Relaxed structures: amorphous Ge10Se80Te10

A learned potential made each cell by melting and quenching, and DFT then relaxed it at 0 K.

A cell of the glass, with its volume free (Ge10Se80Te10), relaxed in r2SCAN+rVV10:
100
Lattice="14.7661 0 0 0 14.7661 0 0 0 14.7661" pbc="T T T"
Ge 5.748 10.439 0.02
Te 3.637 6.194 0.602
Se 10.614 11.07 0.689
Se 3.489 10.28 0.837
Se 3.609 13.361 0.804
Se 12.794 14.715 0.872
Se 14.072 6.799 0.955
Se 14.558 9.121 1.144
Se 8.917 9.549 1.149
Se 5.57 14.632 1.207
Se 8.606 1.338 1.435
Se 11.132 4.143 1.448
Se 0.622 12.041 1.366
Se 7.956 6.345 1.553
Se 7.086 10.797 1.964
Se 3.723 8.303 2.088
Se 3.33 2.709 2.569
Se 1.015 0.584 2.703
Ge 9.253 4.62 2.784
Se 7.571 2.882 2.86
Se 11.4 11.489 2.894
Se 14.498 13.417 3.087
Se 9.215 14.494 3.082
Se 1.451 3.83 3.421
Se 14.372 9.354 3.459
Se 5.452 14.629 3.56
Te 6.116 5.947 3.658
Se 12.02 9.377 3.666
Ge 3.076 0.49 4.049
Se 2.441 5.784 4.33
Se 10.149 1.22 4.636
Se 13.482 6.201 4.608
Se 5.237 9.771 4.684
Se 6.886 8.018 4.844
Se 3.072 12.913 4.836
Se 9.806 5.541 4.92
Se 12.415 0.684 4.976
Se 11.902 4.542 5.237
Se 4.174 4.776 5.555
Se 3.32 8.838 5.615
Se 9.379 12.024 5.607
Se 2.387 1.764 6.004
Se 1.149 12.952 6.164
Se 6.312 1.581 6.345
Se 11.693 12.039 6.413
Se 14.504 6.857 6.582
Se 7.99 13.258 6.924
Se 7.472 3.456 6.957
Se 12.209 14.23 6.981
Se 13.262 8.867 7.134
Se 9.53 2.461 7.759
Ge 3.063 0.609 7.915
Se 3.733 5.138 7.879
Te 7.468 9.337 7.923
Se 3.563 8.866 7.979
Se 9.975 8.719 8.056
Se 0.031 10.212 8.163
Se 5.437 0.442 8.272
Se 2.063 13.251 8.329
Se 5.006 7.025 8.372
Se 10.553 4.302 8.728
Se 0.116 2.563 8.854
Te 6.999 11.779 8.893
Se 2.389 2.306 9.501
Te 10.693 11.518 9.84
Se 5.821 3.544 10.107
Se 12.193 6.77 10.312
Ge 10.165 7.944 10.314
Se 13.49 14.261 10.306
Se 14.705 9.288 10.422
Se 13.643 1.866 10.683
Ge 9.333 4.516 10.793
Se 8.281 6.626 10.947
Se 3.861 9.504 11.002
Se 9.807 13.467 11.207
Se 7.7 2.883 11.355
Se 4.781 5.15 11.484
Te 1.679 10.746 11.48
Se 10.018 9.843 11.709
Te 4.562 12.789 11.828
Ge 11.952 13.823 12.099
Se 4.445 0.489 12.319
Se 1.137 6.767 12.289
Se 10.902 3.803 12.443
Te 1.547 3.053 12.479
Te 12.964 7.024 12.893
Se 0.923 14.199 12.853
Se 3.999 7.949 12.953
Se 12.9 11.858 13.062
Se 3.955 3.819 13.235
Se 6.533 12.174 13.301
Se 11.892 0.895 13.635
Se 6.235 8.394 13.66
Se 10.607 7.36 14.029
Ge 10.093 5.079 14.243
Te 2.67 0.663 14.299
Se 7.689 4.897 14.434
Ge 1.166 5.966 14.448
Ge 14.222 13.238 14.462
Se 0.43 3.683 14.673

A cell of the glass, with its volume free (Ge10Se80Te10), relaxed in r2SCAN+rVV10:
100
Lattice="14.7043 0 0 0 14.7043 0 0 0 14.7043" pbc="T T T"
Se 2.635 3.347 0.05
Se 11.023 3.014 0.312
Se 12.393 6.424 0.296
Se 0.644 4.516 0.351
Se 13.64 12.174 0.426
Se 5.941 12.394 0.695
Ge 0.373 14.058 0.687
Se 10.177 14.398 0.694
Se 9.835 12.13 0.761
Ge 12.211 4.531 1.749
Se 2.505 11.126 1.723
Se 9.021 8.131 1.908
Se 12.73 8.094 1.946
Se 3.357 7.123 2.017
Se 8.328 0.424 2.119
Se 8.401 2.689 2.052
Te 7.451 6.164 2.223
Se 1.074 7.58 2.306
Se 14.351 3.67 2.379
Ge 12.985 12.052 2.703
Se 10.695 11.375 2.843
Ge 5.614 11.823 3.002
Se 0.585 14.515 3.016
Se 2.818 2.424 3.224
Se 4.673 3.895 3.173
Ge 10.856 7.394 3.249
Se 5.804 9.483 3.168
Ge 1.417 9.747 3.342
Se 3.366 12.662 3.311
Se 13.02 14.277 3.575
Se 10.959 5.053 3.69
Se 3.982 5.988 3.966
Se 14.11 10.642 4.248
Se 10.989 1.825 4.556
Se 6.983 12.938 4.652
Se 7.638 6.341 4.789
Se 14.543 5.608 5.077
Se 10.886 8.721 5.271
Se 2.65 9.313 5.323
Se 7.778 4.102 5.444
Te 8.301 10.848 5.405
Se 2.55 1.828 5.476
Se 6.232 9.403 5.481
Te 4.44 0.06 5.672
Se 14.352 3.373 6.02
Se 3.215 11.63 6.069
Se 5.605 3.754 6.313
Se 10.508 2.705 6.542
Se 0.112 14.61 6.83
Se 11.607 7.213 6.921
Te 14.16 7.2 6.983
Se 10.894 14.076 7.534
Se 12.669 3.653 7.581
Se 11.133 11.725 7.564
Se 2.826 5.699 7.79
Se 8.018 7.071 7.961
Se 13.341 11.433 8.239
Se 4.599 0.104 8.267
Se 3.667 11.496 8.38
Te 3.15 8.119 8.517
Se 5.967 3.601 8.626
Se 6.571 1.326 8.725
Se 6.979 9.025 8.775
Se 7.713 12.929 8.88
Te 1.004 14.553 9.04
Se 1.685 11.995 9.551
Ge 9.61 14.217 9.558
Se 9.549 1.909 9.711
Se 13.711 2.706 9.707
Se 2.644 4.315 9.702
Se 10.751 5.191 9.931
Se 5.207 8.092 10.03
Ge 9.12 6.899 10.051
Se 10.147 9.071 10.355
Se 12.36 8.431 10.632
Se 13.211 11.339 10.603
Te 0.301 4.613 10.653
Se 6.732 12.103 10.842
Te 4.643 13.866 11.303
Se 2.93 1.401 11.449
Se 13.992 13.418 11.48
Se 10.272 13.151 11.584
Se 7.536 6.402 11.762
Se 8.71 2.426 11.91
Ge 10.207 4.298 12.09
Te 3.34 9.765 12.116
Se 11.968 14.58 12.203
Se 6.558 14.636 12.856
Se 12.535 9.105 12.957
Se 12.274 3.678 13.069
Se 9.284 6.12 13.331
Se 1.293 10.564 13.366
Ge 1.956 1.327 13.555
Se 14.678 8.571 13.596
Se 14.297 1.15 14.021
Se 4.808 8.966 14.058
Se 6.618 10.425 14.323
Se 2.579 13.921 14.533
Te 5.495 1.444 14.647
Se 7.153 3.311 14.654

A cell of the glass, with its volume free (Ge10Se80Te10), relaxed in r2SCAN+rVV10:
100
Lattice="14.6991 0 0 0 14.6991 0 0 0 14.6991" pbc="T T T"
Se 12.056 13.488 0.348
Se 6.095 7.606 0.608
Se 1.177 13.953 0.565
Te 6.392 1.099 0.747
Se 13.39 9.386 0.994
Se 9.123 10.415 1.392
Se 4.977 3.409 1.481
Te 0.61 10.897 1.629
Ge 7.473 12.185 1.577
Se 10.447 14.681 1.646
Se 5.451 10.863 1.683
Se 2.977 5.928 1.996
Se 1.331 7.606 2.11
Te 2.842 2.27 2.184
Se 13.114 3.966 2.228
Se 13.76 1.717 2.673
Se 10.816 11.159 2.904
Se 12.049 9.207 2.955
Se 8.501 2.639 3.11
Se 9.703 4.718 3.124
Se 3.222 12.769 3.186
Se 11.901 0.584 3.443
Se 6.448 9.638 3.48
Se 6.501 6.083 3.564
Se 7.516 13.313 3.693
Ge 4.156 6.373 4.037
Se 0.024 6.978 3.959
Se 11.852 4.603 4.085
Se 1.794 14.355 4.202
Se 3.377 1.333 4.571
Se 6.841 2.696 4.718
Se 3.6 8.546 4.829
Ge 6.305 11.594 4.819
Se 9.175 8.444 4.879
Se 3.971 11.893 5.27
Se 3.891 4.489 5.482
Ge 7.697 6.681 5.543
Se 1.524 4.404 5.632
Ge 1.384 8.104 5.602
Se 0.461 10.288 5.829
Se 9.233 5.038 6.425
Se 7.622 1.338 6.561
Se 13.205 1.416 6.725
Se 10.9 1.626 6.736
Ge 10.525 8.573 6.832
Se 12.588 7.365 6.855
Se 11.432 10.787 7.011
Se 7.239 11.244 6.972
Se 6.123 7.284 7.185
Se 5.695 0.253 7.279
Ge 13.442 9.572 7.294
Se 1.497 2.927 7.537
Se 1.406 6.919 7.697
Se 5.226 10.407 7.853
Se 13.987 3.252 8.109
Se 8.281 4.619 8.54
Ge 10.469 0.577 8.846
Se 8.813 13.57 8.783
Ge 7.72 6.907 8.907
Se 4.633 1.503 8.959
Se 9.461 8.497 8.963
Se 1.739 8.89 8.975
Se 4.068 12.124 8.998
Se 4.334 4.761 9.481
Se 14.272 9.643 9.537
Se 12.452 14.145 9.464
Te 11.171 4.062 10.122
Se 4.386 7.045 10.117
Se 9.751 2.03 10.608
Te 2.444 3.794 10.892
Se 5.794 1.089 10.98
Se 6.584 7.099 10.993
Se 3.995 11.104 11.076
Se 8.926 13.338 11.122
Ge 11.332 13.228 11.353
Se 13.235 3.359 11.462
Se 2.369 14.625 11.49
Se 12.146 11.063 11.74
Te 6.512 3.438 11.901
Se 0.107 14.483 11.939
Se 9.602 7.239 12.256
Te 8.62 9.606 12.456
Se 5.607 12.236 12.465
Se 1.494 7.851 12.63
Se 11.859 0.104 13.119
Se 3.517 3.715 13.253
Se 5.116 8.625 13.437
Te 0.229 12.369 13.512
Se 10.533 10.797 13.615
Se 7.89 2.306 13.722
Se 12.547 3.774 13.678
Se 0.852 5.905 13.772
Te 3.16 0.421 14.001
Se 1.474 2.738 13.964
Te 12.997 6.254 13.987
Se 2.876 9.104 14.054
Se 4.128 12.54 14.224
Se 9.353 6.244 14.38
Se 7.839 13.6 14.472
Se 7.09 5.591 14.56

A cell of the glass, with its volume free (Ge10Se80Te10), relaxed in r2SCAN+rVV10:
100
Lattice="14.6837 0 0 0 14.6837 0 0 0 14.6837" pbc="T T T"
Te 14.387 4.168 0.139
Se 10.283 13.36 0.144
Se 8.701 5.132 0.185
Se 10.078 1.79 0.407
Se 0.043 9.92 0.375
Se 12.33 5.648 0.973
Se 13.24 2.122 1.087
Se 4.924 13.101 1.169
Te 2.275 7.648 1.405
Se 9.77 7.922 1.353
Se 12.319 13.178 1.449
Se 3.567 3.949 1.704
Se 5.879 4.061 1.723
Se 7.499 8.448 1.753
Te 11.012 10.067 2.103
Te 2.342 13.428 2.21
Se 3.608 9.444 2.598
Se 2.792 5.724 3.036
Se 6.003 11.813 2.967
Se 14.098 2.52 3.253
Se 11.115 14.403 3.261
Se 9.778 4.613 3.543
Se 7.215 7.515 3.87
Se 8.463 2.686 3.966
Se 6.285 3.486 4.036
Se 14.563 10.264 3.984
Se 2.71 1.573 4.115
Se 13.909 7.986 4.052
Ge 12.846 0.818 4.364
Ge 2.169 9.775 4.476
Te 10.389 9.292 4.724
Se 5.928 13.129 4.883
Se 14.495 13.837 5.027
Se 8.139 13.788 5.222
Se 7.241 9.324 5.43
Se 2.956 11.734 5.56
Se 3.09 3.297 5.696
Se 1.014 4.415 5.789
Te 10.351 5.608 5.818
Se 10.981 11.492 5.848
Se 1.54 0.448 5.884
Se 2.231 7.844 5.907
Se 11.612 2.094 5.954
Se 14.538 7.572 6.251
Se 5.205 8.606 6.547
Se 8.046 6.111 6.718
Se 8.938 12.159 6.784
Se 10.703 0.37 7.249
Ge 4.074 10.547 7.332
Se 14.407 3.35 7.407
Se 7.468 3.883 7.357
Se 5.13 0.96 7.975
Se 9.966 8.993 8.147
Se 13.504 12.54 8.124
Se 7.436 0.563 8.208
Se 5.676 11.914 8.448
Se 11.798 7.686 8.489
Se 1.971 13.294 8.594
Se 2.517 9.492 8.791
Te 12.534 14.675 9.02
Se 4.409 5.329 9.099
Se 1.419 6.343 9.065
Ge 4.247 13.743 9.096
Ge 0.805 4.154 9.392
Se 6.574 4.231 9.472
Se 13.433 9.112 9.754
Se 8.344 8.743 9.911
Se 12.492 11.153 9.864
Se 2.506 2.563 10.049
Se 8.168 1.557 10.248
Se 4.866 7.241 10.3
Te 8.436 11.133 10.73
Se 3.361 10.242 10.859
Se 9.06 5.421 11.005
Ge 1.818 13.278 10.972
Se 13.89 3.598 11.11
Se 9.195 14.478 11.393
Se 4.009 14.094 11.454
Se 14.593 14.576 11.632
Ge 0.937 2.086 11.734
Se 0.749 7.401 11.861
Se 1.455 11.119 11.882
Se 10.952 6.434 12.057
Se 10.475 10.878 12.225
Ge 4.261 6.388 12.459
Se 5.645 4.461 12.8
Se 2.033 5.607 12.775
Ge 7.604 5.822 12.865
Se 7.073 8.173 12.962
Se 11.108 2.708 13.178
Te 7.573 14.024 13.324
Se 14.014 8.186 13.622
Se 1.872 2.265 13.891
Ge 10.889 4.987 13.925
Se 4.97 7.958 14.107
Se 13.991 11.954 14.092
Se 4.939 11.464 14.337
Se 9.617 11.095 14.433
Se 7.801 1.614 14.488
Te 1.097 14.107 14.586

A cell of the glass, with its volume free (Ge10Se80Te10), relaxed in r2SCAN+rVV10:
100
Lattice="14.7307 0 0 0 14.7307 0 0 0 14.7307" pbc="T T T"
Se 6.081 1.29 0.086
Se 5.803 5.104 0.127
Se 12.632 12.599 0.474
Se 10.786 9.173 0.69
Se 3.023 7.51 0.783
Se 13.253 6.265 1.304
Se 5.311 7.062 1.327
Se 7.265 12.601 1.635
Se 9.323 6.26 1.707
Se 1.904 11.402 1.655
Se 1.132 2.84 1.82
Ge 11.718 10.981 1.938
Se 3.084 13.358 1.937
Se 3.357 3.371 2.092
Se 8.835 4.069 2.096
Se 10.9 2.771 2.243
Se 6.343 1.54 2.402
Ge 11.993 7.984 2.364
Se 9.582 0.828 2.587
Ge 5.169 12.429 2.78
Se 2.063 7.267 2.944
Ge 0.065 5.985 3.123
Se 4.95 10.082 3.149
Se 12.763 14.69 3.109
Se 13.36 9.713 3.223
Se 4.171 1.466 3.308
Se 10.095 11.69 3.518
Se 0.12 13.749 3.601
Se 14.706 3.672 3.717
Se 10.241 7.16 3.793
Se 5.787 4.841 4.342
Ge 11.199 13.542 4.547
Se 3.293 10.284 4.815
Se 9.393 0.361 4.896
Te 11.306 4.447 4.925
Se 5.392 13.485 4.915
Se 1.13 0.548 5.075
Se 14.319 7.141 5.153
Se 3.574 5.065 5.386
Se 6.704 3.083 5.542
Te 6.574 7.975 5.639
Ge 4.817 11.502 6.174
Se 12.22 2.376 6.311
Se 12.265 12.393 6.329
Se 0.068 5.149 6.452
Se 6.886 10.332 6.569
Se 8.018 4.521 6.961
Ge 0.755 14.147 7.148
Se 11.221 5.783 7.185
Se 7.479 13.424 7.393
Se 1.467 11.863 7.461
Se 1.644 2.806 7.583
Te 3.894 4.267 7.738
Se 2.264 8.219 7.676
Se 13.147 14.046 7.757
Te 5.926 0.822 7.88
Se 10.288 10.174 7.93
Se 12.32 8.933 7.972
Ge 11.223 3.581 8.067
Te 5.943 6.737 8.07
Se 3.672 12.235 8.154
Se 14.128 6.18 8.453
Se 8.935 2.978 8.636
Se 4.288 8.699 8.648
Se 1.712 0.781 8.83
Se 8.962 8.753 9.24
Se 8.769 13.22 9.32
Se 1.484 6.77 9.429
Se 12.423 3.295 10.106
Se 12.432 8.453 10.241
Te 6.427 0.536 10.575
Te 10.738 1.518 10.79
Se 0.972 3.87 10.916
Se 9.057 5.072 10.931
Se 14.333 9.685 10.929
Te 7.313 11.745 10.903
Se 3.337 4.399 11.014
Se 13.838 14.128 10.959
Se 6.847 4.192 11.344
Se 9.03 9.92 11.284
Te 11.919 12.478 11.312
Se 5.545 7.69 11.588
Se 4.149 0.728 11.68
Se 0.721 8.037 12.194
Se 4.118 2.926 12.62
Se 9.617 2.502 12.868
Ge 6.694 6.041 12.869
Se 4.125 9.076 12.933
Se 9.046 6.424 12.979
Se 8.723 13.659 13.105
Se 13.631 0.346 13.158
Se 0.519 3.632 13.163
Se 12.973 11.214 13.243
Se 4.864 12.571 13.338
Se 0.964 1.319 13.501
Se 1.835 10.965 14.036
Se 10.041 0.61 14.21
Se 5.602 10.423 14.16
Ge 6.669 13.741 14.387
Te 0.294 8.945 14.578

A cell of the glass, with its volume free (Ge10Se80Te10), relaxed in r2SCAN+rVV10:
100
Lattice="14.655 0 0 0 14.655 0 0 0 14.655" pbc="T T T"
Se 7.062 9.4 0.024
Se 0.992 11.307 0.203
Se 10.245 1.005 0.357
Se 8.239 4.336 0.525
Se 7.31 13.312 0.678
Se 0.3 7.238 0.898
Se 6.132 1.761 1.139
Se 12.091 11.829 1.227
Se 11.694 5.219 1.333
Se 9.038 10.028 1.276
Se 4.295 3.059 1.52
Se 5.274 14.15 1.516
Se 0.698 3.531 2.122
Ge 13.94 5.474 2.141
Se 2.206 7.111 2.258
Te 1.288 0.077 2.456
Se 10.028 1.622 2.62
Se 8.505 7.047 2.721
Se 6.636 8.328 3.487
Se 3.003 12.005 3.528
Se 13.811 14.103 3.615
Se 9.196 14.298 3.59
Se 8.191 5.078 3.951
Te 11.984 8.497 4.105
Se 3.679 9.57 4.107
Se 10.537 10.61 4.082
Se 2.661 1.188 4.29
Se 1.264 7.779 4.309
Se 6.954 14.535 4.284
Se 14.108 6.105 4.481
Te 1.433 3.51 4.609
Te 14.185 11.731 4.654
Se 11.71 3.726 4.815
Te 3.916 5.041 5.258
Se 3.913 13.038 5.313
Ge 10.012 5.277 5.482
Se 11.885 11.868 5.646
Se 5.238 2.934 5.758
Te 7.219 8.646 5.92
Se 10.879 7.387 6.119
Se 4.318 9.904 6.281
Se 7.095 0.334 6.594
Se 6.401 6.414 6.948
Se 0.721 0.025 6.987
Se 10.508 0.602 6.967
Ge 11.236 2.847 6.989
Se 2.628 11.663 7.07
Se 8.77 11.679 7.083
Se 6.806 12.817 7.54
Se 9.464 4.333 7.593
Se 13.879 7.67 7.64
Se 2.455 3.973 8.039
Ge 4.523 2.735 8.07
Se 1.187 8.752 8.273
Se 13.139 2.642 8.377
Se 13.538 13.169 8.354
Ge 12.186 0.446 8.637
Se 4.21 0.454 8.662
Ge 1.818 0.618 8.908
Se 13.64 5.674 8.86
Se 3.759 11.905 9.015
Te 5.05 7.245 9.058
Se 9.792 12.515 9.155
Se 6.128 3.813 9.5
Se 11.831 11.558 9.533
Se 0.311 10.369 9.771
Te 7.797 1.928 9.949
Se 1.583 2.791 9.896
Te 6.803 9.145 9.96
Se 8.981 7.807 10.449
Se 12.228 6.314 10.636
Se 10.913 0.586 10.659
Se 1.019 13.853 10.65
Se 2.008 10.472 11.361
Se 3.393 5.027 11.645
Se 2.956 7.266 11.636
Se 7.926 11.806 11.837
Se 4.546 13.508 11.885
Se 10.49 3.821 12.249
Se 12.458 14.428 12.199
Se 2.532 14.576 12.319
Se 7.367 1.431 12.408
Se 14.116 1.443 12.472
Se 13.531 6.047 12.588
Se 9.717 7.756 12.675
Se 11.527 9.276 12.819
Se 9.667 12.754 13.124
Se 1.874 4.134 13.296
Se 0.94 9.561 13.318
Se 4.305 11.612 13.347
Se 7.31 5.549 13.383
Ge 9.029 2.6 13.711
Ge 12.236 4.385 13.76
Te 4.336 8.114 13.83
Ge 6.599 11.584 13.826
Se 3.164 2.43 14.108
Ge 10.565 10.859 14.3
Se 13.518 2.509 14.482
Se 5.189 5.911 14.511
Se 13.802 12.695 14.512
